Relaxed surfaces of BaTeS3 (Pnma)

Miller indices refer to the conventional cell with roughly a = 7.6 Å, b = 7.0 Å, c = 11.1 Å. A slab's termination, or an adsorbate's site, needn't be the most stable one. Unless it was free, the lattice is the bulk crystal's, which may come from another functional.

A (011) slab (8 Ba, 24 S and 8 Te atoms), relaxed in r2SCAN+rVV10:
40
Lattice="7.4349 0 0 0 12.9753 0 0 0 25.8106" pbc="T T F"
S 6.296 3.232 7.851
S 4.857 9.72 7.851
Ba 5.581 6.44 8.466
Ba 5.571 12.927 8.466
S 2.734 1.291 8.996
S 2.763 5.067 8.997
S 0.984 7.779 8.996
S 0.954 11.555 8.997
Te 0.142 3.221 9.86
Te 3.575 9.709 9.86
Te 3.807 3.17 9.965
Te 7.345 9.657 9.965
S 6.555 1.418 11.043
S 4.598 7.906 11.043
S 6.513 4.966 11.101
S 4.639 11.454 11.101
Ba 1.906 6.354 11.966
Ba 1.811 12.841 11.966
S 2.662 3.151 12.06
S 1.055 9.638 12.06
Ba 5.528 2.939 13.844
S 4.772 6.142 13.751
Ba 5.624 9.427 13.844
S 6.38 12.63 13.751
S 0.922 4.327 14.709
S 2.796 10.815 14.709
S 2.837 1.387 14.768
S 0.88 7.875 14.768
Te 3.628 6.124 15.846
Te 0.09 12.611 15.846
Te 7.293 6.072 15.95
Te 3.86 12.56 15.95
S 6.451 1.514 16.814
S 4.672 4.226 16.814
S 4.701 8.002 16.814
S 6.481 10.713 16.814
Ba 1.853 2.853 17.344
Ba 1.864 9.341 17.344
S 1.139 6.061 17.96
S 2.578 12.549 17.96

A (011) slab (8 Ba, 24 S and 8 Te atoms), relaxed in r2SCAN+rVV10 with the first 20 atoms held:
40
Lattice="7.4349 0 0 0 12.9753 0 0 0 27.4381" pbc="T T F"
S 6.519 3.365 11.639
S 4.633 9.852 11.639
Ba 5.613 0.113 11.748
Ba 5.539 6.601 11.748
S 2.744 1.437 12.582
S 0.973 7.924 12.582
S 2.802 5.067 12.711
S 0.916 11.555 12.711
Te 3.891 3.195 13.688
Te 0.173 3.293 13.75
Te 7.262 9.683 13.688
Te 3.544 9.78 13.75
S 6.519 1.42 14.728
S 4.633 7.908 14.728
S 6.462 5.051 14.857
S 4.691 11.539 14.857
Ba 1.896 6.375 15.69
Ba 1.821 12.862 15.69
S 2.802 3.123 15.799
S 0.916 9.611 15.799
Te 3.365 0.434 8.166
Te 0.352 6.921 8.166
S 6.626 5.039 8.903
S 4.527 11.527 8.903
S 1.299 0.313 9.348
S 4.549 2.144 9.253
S 2.418 6.801 9.348
S 6.603 8.632 9.253
Ba 1.816 3.556 10.024
Ba 1.901 10.044 10.024
Ba 5.533 2.931 17.414
Ba 5.619 9.419 17.414
S 5.016 6.174 18.09
S 6.136 12.662 18.09
S 0.832 4.344 18.186
S 2.886 10.831 18.186
S 2.908 1.448 18.535
S 0.809 7.936 18.535
Te 7.083 6.054 19.272
Te 4.07 12.542 19.272

A (100) slab (8 Ba, 24 S and 8 Te atoms), relaxed in r2SCAN+rVV10:
40
Lattice="6.9121 0 0 0 10.9809 0 0 0 31.0164" pbc="T T F"
Te 1.728 2.818 7.977
S 3.531 3.912 9.016
S 6.837 3.912 9.016
S 1.728 0.749 9.092
Ba 5.184 1.012 10.06
Ba 1.728 6.446 10.237
S 0.085 9.261 10.771
S 3.371 9.261 10.771
S 5.184 6.102 10.902
Te 1.728 2.842 11.603
Te 5.184 8.24 11.897
S 3.551 1.759 12.689
S 6.817 1.759 12.689
S 1.728 4.859 12.901
Ba 1.728 10.062 13.532
Ba 5.184 4.555 13.752
S 5.184 10.445 14.532
S 0.09 7.279 14.555
S 3.366 7.279 14.555
Te 1.728 2.624 15.373
Te 5.184 8.357 15.643
S 1.728 0.536 16.484
S 3.546 3.702 16.461
S 6.822 3.702 16.461
Ba 1.728 6.426 17.265
Ba 5.184 0.919 17.485
S 5.184 6.122 18.115
S 0.095 9.222 18.327
S 3.361 9.222 18.327
Te 1.728 2.74 19.119
Te 5.184 8.139 19.413
S 1.728 4.879 20.115
S 3.541 1.72 20.245
S 6.827 1.72 20.245
Ba 5.184 4.535 20.779
Ba 1.728 9.969 20.956
S 5.184 10.232 21.924
S 0.075 7.069 22.001
S 3.381 7.069 22.001
Te 5.184 8.162 23.04

A (210) slab (16 Ba, 48 S and 16 Te atoms), relaxed in r2SCAN+rVV10:
80
Lattice="10.9809 0 0 0 15.6967 0 0 0 27.5642" pbc="T T F"
Te 7.956 4.988 7.798
Te 8.515 12.837 7.798
S 9.131 2.948 7.886
S 1.637 6.944 7.922
S 7.34 10.797 7.886
S 3.854 14.793 7.922
Ba 6.196 1.244 8.444
Ba 10.275 9.092 8.444
S 0.516 0.848 8.798
S 4.975 8.696 8.798
S 5.981 4.454 8.921
S 10.49 12.302 8.921
S 9.077 6.249 9.478
S 7.395 14.098 9.478
Te 2.578 0.11 9.642
Te 2.913 7.959 9.642
Ba 0.925 4.165 9.658
Ba 4.566 12.013 9.658
S 3.612 2.253 9.801
S 1.878 10.102 9.801
Te 8.281 3.382 11.173
Te 8.19 11.23 11.173
S 3.731 5.086 11.283
Ba 6.378 7.238 11.343
S 1.759 12.935 11.283
Ba 10.094 15.086 11.343
S 7.229 1.236 11.36
S 9.243 9.084 11.36
S 0.581 6.765 12.038
S 4.909 14.614 12.038
S 10.358 2.87 12.2
S 6.113 10.718 12.2
Ba 4.483 2.376 12.946
Ba 1.007 10.225 12.946
S 1.753 0.469 13.025
S 7.206 4.505 12.957
S 3.737 8.317 13.025
S 9.266 12.353 12.957
Te 2.651 6.207 13.062
Te 2.839 14.056 13.062
Te 8.142 1.641 14.502
S 7.244 7.38 14.54
Te 8.329 9.489 14.502
S 9.228 15.228 14.54
S 1.715 3.344 14.607
Ba 9.974 5.472 14.618
S 3.775 11.192 14.607
Ba 6.498 13.32 14.618
S 4.868 4.979 15.364
S 0.623 12.827 15.364
S 6.072 1.083 15.526
S 10.4 8.931 15.526
Ba 0.887 0.61 16.221
S 1.738 6.612 16.205
Ba 4.603 8.459 16.221
S 3.752 14.461 16.205
S 9.222 2.762 16.281
S 7.25 10.61 16.281
Te 2.791 4.467 16.392
Te 2.7 12.315 16.392
S 9.103 5.595 17.764
S 7.369 13.444 17.764
Ba 6.415 3.684 17.906
Te 8.068 7.738 17.922
Ba 10.056 11.532 17.906
Te 8.403 15.587 17.922
S 3.586 1.599 18.086
S 1.904 9.447 18.086
S 0.491 3.394 18.644
S 5 11.243 18.644
S 6.006 7.001 18.766
S 10.465 14.849 18.766
Ba 0.706 6.604 19.12
Ba 4.785 14.453 19.12
S 7.127 0.904 19.642
S 9.344 8.752 19.642
S 3.641 4.9 19.678
S 1.849 12.748 19.678
Te 2.466 2.86 19.766
Te 3.025 10.708 19.766

A (010) slab (8 Ba, 24 S and 8 Te atoms), relaxed in r2SCAN+rVV10:
40
Lattice="7.4349 0 0 0 10.9809 0 0 0 29.6243" pbc="T T F"
S 2.437 0.338 7.224
Te 2.069 2.456 8.076
Ba 5.326 10.842 8.701
S 0.016 2.318 9.288
S 4.658 7.361 9.431
S 0.664 9.513 9.646
S 3.75 2.451 9.767
Te 3.356 8.188 11.209
S 0.783 6.139 11.409
Te 7.086 8.225 11.365
Ba 5.401 4.621 11.462
S 4.42 10.32 11.598
Ba 1.629 0.897 11.691
S 6.159 1.739 12.941
S 2.53 3.8 13.03
S 4.35 7.14 13.1
S 0.736 9.216 13.263
S 6.237 4.869 14.731
Te 7.325 2.762 14.769
Ba 1.649 6.511 14.784
Ba 5.367 9.961 14.84
S 2.519 0.622 14.893
Te 3.607 2.728 14.856
S 4.453 7.255 16.361
S 0.633 9.332 16.524
S 6.247 1.69 16.594
S 2.441 3.752 16.684
Ba 5.347 4.593 17.934
S 0.702 6.152 18.027
Ba 1.684 0.87 18.163
S 4.5 10.332 18.215
Te 3.368 8.246 18.259
Te 7.073 8.284 18.415
S 0.033 3.039 19.857
S 4.381 6.959 19.978
S 0.941 9.111 20.193
S 3.733 3.172 20.336
Ba 1.609 5.629 20.923
Te 5.786 3.035 21.549
S 6.154 5.153 22.4

A (101) slab (8 Ba, 24 S and 8 Te atoms), relaxed in r2SCAN+rVV10:
40
Lattice="6.9121 0 0 0 13.2612 0 0 0 27.6795" pbc="T T F"
S 0.167 7.077 7.946
S 3.289 7.077 7.946
Ba 1.728 4.426 8.9
Te 1.728 0.114 9.065
Te 5.184 6.829 9.301
S 3.52 1.591 9.363
S 6.848 1.591 9.363
S 5.184 4.473 9.622
Ba 1.728 9.086 9.884
S 5.184 10.132 10.216
S 1.728 12.169 11.109
Ba 5.184 13.064 11.721
S 1.728 4.565 12.019
Te 1.728 2.179 12.151
S 0.082 7.575 12.163
S 3.374 7.575 12.163
Te 5.184 9.098 12.362
Ba 5.184 4.796 12.825
S 3.558 1.912 13.642
S 6.81 1.912 13.642
S 0.102 11.35 14.038
S 3.354 11.35 14.038
Ba 1.728 8.465 14.855
Te 1.728 4.163 15.318
S 3.538 5.686 15.517
S 6.83 5.686 15.517
Te 5.184 11.082 15.528
S 5.184 8.696 15.661
Ba 1.728 0.197 15.959
S 5.184 1.092 16.57
S 1.728 3.129 17.464
Ba 5.184 4.175 17.795
S 1.728 8.788 18.057
S 0.064 11.67 18.317
S 3.392 11.67 18.317
Te 1.728 6.432 18.378
Te 5.184 13.147 18.615
Ba 5.184 8.835 18.78
S 3.623 6.184 19.734
S 6.745 6.184 19.734

A (110) slab (12 Ba, 36 S and 12 Te atoms), relaxed in r2SCAN+rVV10:
60
Lattice="10.1516 0 0 0 10.9809 0 0 0 32.413" pbc="T T F"
S 5.239 9.498 8.035
Te 3.495 7.957 8.394
S 1.333 1.595 9.047
S 4.383 6.111 9.511
Ba 4.179 0.623 10.164
S 2.426 8.945 10.305
Ba 9.636 10.252 10.286
S 8.177 7.324 10.435
S 0.262 4.965 10.528
Te 1.145 2.868 11.038
Te 6.09 8.288 10.967
S 4.615 3.567 11.591
S 6.791 10.459 11.788
S 9.354 1.881 11.985
Ba 7.639 4.609 12.408
Ba 2.564 6.397 12.353
S 0.711 9.305 13.033
S 3.084 0.538 13.137
S 5.681 7.249 13.083
Te 8.801 8.233 13.598
Te 4.067 2.643 13.721
S 7.181 1.697 14.263
S 2.052 3.769 14.265
S 9.643 6.156 14.37
Ba 0.177 1.001 14.959
Ba 5.265 10.02 15.051
S 5.908 4.868 15.465
S 3.454 7.249 15.474
S 8.379 9.279 15.695
Te 1.42 8.3 16.106
Te 6.748 2.81 16.307
S 9.94 3.789 16.718
S 4.714 1.759 16.939
S 2.26 10.358 16.948
Ba 2.903 4.53 17.362
Ba 7.991 6.491 17.454
S 8.676 0.666 18.043
S 6.116 9.259 18.148
S 0.986 7.187 18.15
Te 4.101 8.133 18.692
Te 9.519 2.742 18.815
S 2.487 1.759 19.33
S 5.084 6.028 19.276
S 7.456 3.815 19.38
Ba 0.528 10.099 20.005
Ba 5.604 0.906 20.06
S 8.965 7.371 20.428
S 1.377 4.969 20.625
S 3.553 9.058 20.822
Te 2.078 2.798 21.446
Te 7.023 8.359 21.375
S 7.906 10.456 21.885
S 10.142 1.834 21.978
S 5.742 3.454 22.108
Ba 8.683 4.762 22.127
Ba 3.989 6.114 22.249
S 3.785 0.621 22.902
S 6.834 7.086 23.366
Te 4.672 2.467 24.019
S 2.929 4.008 24.378

A (111) slab (12 Ba, 36 S and 12 Te atoms), relaxed in r2SCAN+rVV10:
60
Lattice="10.1516 0 0 4.7064 12.0917 0 0 0 30.1761" pbc="T T F"
Te 8.195 1.131 8.004
S 10.049 2.549 8.09
S 13.699 11.019 8.211
S 3.561 7.986 9.045
S 2.3 4.407 9.082
S 7.478 11.537 9.47
S 7.411 1.322 10.25
Te 0.702 0.277 10.305
Ba 6.403 8.447 10.347
Ba 4.318 2.307 10.37
Te 3.16 6.123 10.422
S 6.553 5.166 10.498
Ba 9.654 3.991 10.929
Ba 11.998 10.047 10.902
S 11.309 6.839 11.481
S 4.821 10.632 11.876
S 1.541 1.773 12.025
S 8.918 8.983 12.383
S 5.416 0.295 12.633
Te 8.071 11.178 12.684
Te 6.087 5.193 12.851
S 4.048 3.987 13.03
S 5.196 7.382 13.131
S 7.938 2.445 13.568
S 9.179 5.853 13.747
S 12.889 9.516 14.05
Ba 12.297 6.289 14.555
Ba 10.014 0.199 14.711
Te 10.821 10.205 15.007
S 7.664 11.215 15.039
S 1.748 2.996 15.137
Te 8.744 4.006 15.169
Ba 4.844 1.92 15.465
Ba 7.267 7.922 15.621
S 6.676 4.695 16.126
S 10.386 8.358 16.429
S 11.626 11.766 16.608
S 4.216 6.829 17.045
S 5.364 10.224 17.146
Te 13.477 9.018 17.325
S 9.442 1.825 17.543
Te 1.342 3.033 17.492
S 10.647 5.228 17.793
S 3.166 0.346 18.151
S 4.591 3.579 18.3
S 8.255 7.372 18.695
Ba 9.91 10.22 19.247
Ba 7.566 4.164 19.274
S 13.012 9.045 19.678
Ba 3.009 5.764 19.829
Te 6.253 8.088 19.754
Ba 5.094 11.905 19.806
S 7.447 0.797 19.926
Te 4.004 1.842 19.871
S 1.935 2.674 20.706
S 5.851 6.225 21.132
S 7.113 9.804 21.094
S 5.865 3.192 21.965
S 9.516 11.662 22.086
Te 6.663 0.989 22.172

A (001) slab (4 Ba, 12 S and 4 Te atoms), relaxed in r2SCAN+rVV10:
20
Lattice="6.9121 0 0 0 7.4349 0 0 0 25.5609" pbc="T T F"
S 5.184 2.498 7.882
Ba 1.728 1.798 8.596
S 0.167 6.564 9.095
S 3.29 6.564 9.095
Te 5.184 3.874 9.804
Te 5.184 0.131 10.1
S 0.072 2.898 11.027
S 3.384 2.898 11.027
Ba 1.728 5.594 11.883
S 5.184 6.351 12.157
S 1.728 1.084 13.404
Ba 5.184 1.841 13.678
S 3.528 4.537 14.534
S 6.841 4.537 14.534
Te 1.728 7.304 15.461
Te 1.728 3.561 15.757
S 3.623 0.871 16.466
S 6.746 0.871 16.466
Ba 5.184 5.637 16.964
S 1.728 4.937 17.678
